Relaxed structures: R-3m Sb(0001) on P42/mnm MoO2(100)

6 cells of Sb(0001) on 7 of MoO2(100), with [10-10] along [012]; the film is strained by +0.1% and −4.5% in the plane and +3.0% along its normal. The learned potential PET-MAD placed the film on the substrate, for up to three pairs of terminations. DFT then relaxed up to 6 Å on each side of the interface, with the rest of the substrate held and the rest of the film rigid, and the same atoms of each slab alone.

The interface (Mo35O70Sb48), relaxed in r2SCAN+rVV10:
153
Lattice="-5.4114 4.912 0 -8.1171 -9.8239 0 0 0 43.2" pbc="T T F"
O -12.181 -4.741 7.298
O -9.476 -4.74 7.298
O -6.77 -4.74 7.298
O -4.064 -4.74 7.298
O -6.77 0.171 7.298
O -4.064 0.171 7.298
O -1.359 0.171 7.298
Mo -8.121 -9.805 8.638
Mo -10.827 -4.893 8.638
Mo -8.121 -4.893 8.638
Mo -5.415 -4.893 8.638
Mo -8.121 0.019 8.638
Mo -5.415 0.019 8.638
Mo -2.71 0.019 8.638
O -12.177 -6.048 9.51
O -9.471 -6.048 9.51
O -6.766 -6.048 9.51
O -9.471 -1.136 9.51
O -6.766 -1.136 9.51
O -4.06 -1.136 9.51
O -1.354 -1.136 9.51
O -8.117 -8.427 9.881
O -10.822 -3.515 9.881
O -8.117 -3.515 9.881
O -5.411 -3.515 9.881
O -8.117 1.397 9.881
O -5.411 1.397 9.881
O -2.705 1.397 9.881
Mo -9.471 -7.381 11.054
Mo -6.765 -7.381 11.054
Mo -9.471 -2.469 11.054
Mo -6.765 -2.469 11.054
Mo -4.059 -2.469 11.054
Mo -6.765 2.443 11.054
Mo -4.059 2.443 11.054
O -10.824 -6.293 12.057
O -8.118 -6.293 12.057
O -5.412 -6.293 12.057
O -8.118 -1.381 12.057
O -5.412 -1.381 12.057
O -2.707 -1.381 12.057
O -5.412 3.531 12.057
O -12.175 -3.844 12.379
O -9.47 -3.844 12.379
O -6.764 -3.844 12.379
O -4.058 -3.844 12.379
O -6.764 1.068 12.379
O -4.058 1.068 12.379
O -1.353 1.068 12.379
Mo -10.823 -4.912 13.47
Mo -8.117 -4.912 13.47
Mo -5.411 -4.912 13.47
Mo -8.117 0 13.47
Mo -5.411 0 13.47
Mo -2.706 0 13.47
Mo 0 0 13.47
O -12.188 -6.008 14.517
O -9.458 -6.008 14.518
O -6.777 -6.02 14.508
O -9.452 -1.104 14.529
O -6.766 -1.099 14.514
O -4.064 -1.096 14.537
O -1.347 -1.095 14.515
O -8.122 -8.509 14.875
O -8.101 -3.581 14.896
O -5.417 -3.576 14.894
O -10.821 -3.527 14.944
O -5.42 1.321 14.873
O -8.123 1.388 14.947
O -2.71 1.405 14.959
Mo -9.34 -7.34 15.893
Mo -6.882 -7.349 15.886
Mo -9.372 -2.441 15.887
Mo -6.76 -2.431 15.897
Mo -4.148 -2.432 15.901
Mo -6.66 2.49 15.895
Mo -4.196 2.484 15.89
O -10.824 -6.282 16.945
O -5.417 -6.276 16.936
O -8.112 -6.165 17.002
O -2.708 -1.353 16.988
O -8.097 -1.276 17.003
O -5.431 -1.285 17.029
O -5.422 3.663 17.007
O -4.091 -3.662 17.549
O -4.076 1.257 17.529
O -9.461 -8.532 17.556
O -12.177 -3.649 17.557
O -9.474 -3.637 17.556
O -6.765 -3.64 17.568
O -6.741 1.296 17.552
Mo -5.442 -4.955 18.215
Mo -10.819 -4.934 18.225
Mo -2.7 0.018 18.238
Mo -8.12 -9.788 18.309
Mo -8.121 -4.877 18.307
Mo -8.099 0.036 18.27
Mo -5.423 0.033 18.305
O -9.498 -0.422 19.536
O -12.149 -5.264 19.611
O -9.505 -5.209 19.623
O -6.731 -5.241 19.622
O -4.031 -0.275 19.625
O -1.377 -0.194 19.645
O -6.788 -0.186 19.674
Sb -2.636 2.351 22.015
Sb -12.06 -3.311 22.083
Sb -6.713 3.097 22.132
Sb -7.996 -4.129 22.239
Sb -5.331 -1.024 22.259
Sb -9.339 -0.097 22.346
Sb -10.339 -5.063 23.617
Sb -0.837 0.684 23.562
Sb -4.856 1.482 23.663
Sb -6.27 -5.876 23.773
Sb -3.496 -2.577 23.869
Sb -7.584 -1.786 23.899
Sb -8.476 -6.736 26.137
Sb -5.767 -3.456 26.149
Sb -9.829 -2.641 26.143
Sb -3.061 -0.193 26.139
Sb -4.416 3.9 26.136
Sb -7.117 0.633 26.151
Sb -8.055 -4.319 27.693
Sb -12.113 -3.5 27.693
Sb -5.349 -1.044 27.693
Sb -9.407 -0.226 27.693
Sb -2.643 2.23 27.693
Sb -6.702 3.049 27.693
Sb -6.235 -5.94 30.021
Sb -10.294 -5.122 30.021
Sb -3.529 -2.666 30.021
Sb -7.588 -1.847 30.021
Sb -0.824 0.609 30.021
Sb -4.882 1.428 30.021
Sb -8.513 -6.789 31.561
Sb -5.807 -3.514 31.561
Sb -9.866 -2.696 31.561
Sb -3.102 -0.24 31.561
Sb -7.16 0.579 31.561
Sb -4.454 3.854 31.561
Sb -8.099 -4.399 33.952
Sb -12.157 -3.58 33.952
Sb -5.393 -1.124 33.952
Sb -9.452 -0.305 33.952
Sb -2.687 2.151 33.952
Sb -6.746 2.969 33.952
Sb -6.317 -6.064 35.502
Sb -10.375 -5.246 35.502
Sb -3.611 -2.79 35.502
Sb -7.67 -1.971 35.502
Sb -0.905 0.485 35.502
Sb -4.964 1.304 35.502

The strained slab of R-3m Sb(0001) alone (Sb48), relaxed in r2SCAN+rVV10:
48
Lattice="-5.4114 4.912 0 -8.1171 -9.8239 0 0 0 26.88" pbc="T T F"
Sb -7.98 -4.244 6.796
Sb -12.039 -3.423 6.793
Sb -5.276 -0.97 6.795
Sb -9.333 -0.151 6.795
Sb -2.568 2.305 6.795
Sb -6.627 3.124 6.795
Sb -6.196 -5.907 8.343
Sb -10.254 -5.087 8.341
Sb -3.489 -2.633 8.342
Sb -7.55 -1.814 8.342
Sb -0.783 0.642 8.341
Sb -4.842 1.46 8.342
Sb -8.489 -6.794 10.738
Sb -5.784 -3.52 10.736
Sb -9.843 -2.701 10.738
Sb -3.078 -0.245 10.738
Sb -7.137 0.574 10.738
Sb -4.431 3.849 10.737
Sb -8.062 -4.369 12.277
Sb -12.121 -3.551 12.277
Sb -5.357 -1.095 12.277
Sb -9.415 -0.276 12.277
Sb -2.651 2.18 12.277
Sb -6.71 2.999 12.277
Sb -6.243 -5.991 14.605
Sb -10.302 -5.172 14.605
Sb -3.537 -2.716 14.605
Sb -7.596 -1.898 14.605
Sb -0.832 0.558 14.605
Sb -4.89 1.377 14.605
Sb -8.521 -6.839 16.145
Sb -5.815 -3.565 16.145
Sb -9.874 -2.746 16.145
Sb -3.11 -0.29 16.145
Sb -7.168 0.529 16.145
Sb -4.462 3.803 16.145
Sb -8.107 -4.449 18.536
Sb -12.165 -3.63 18.536
Sb -5.401 -1.174 18.536
Sb -9.46 -0.356 18.536
Sb -2.695 2.1 18.536
Sb -6.754 2.919 18.536
Sb -6.325 -6.115 20.087
Sb -10.383 -5.296 20.087
Sb -3.619 -2.84 20.087
Sb -7.677 -2.021 20.087
Sb -0.913 0.435 20.087
Sb -4.972 1.253 20.087
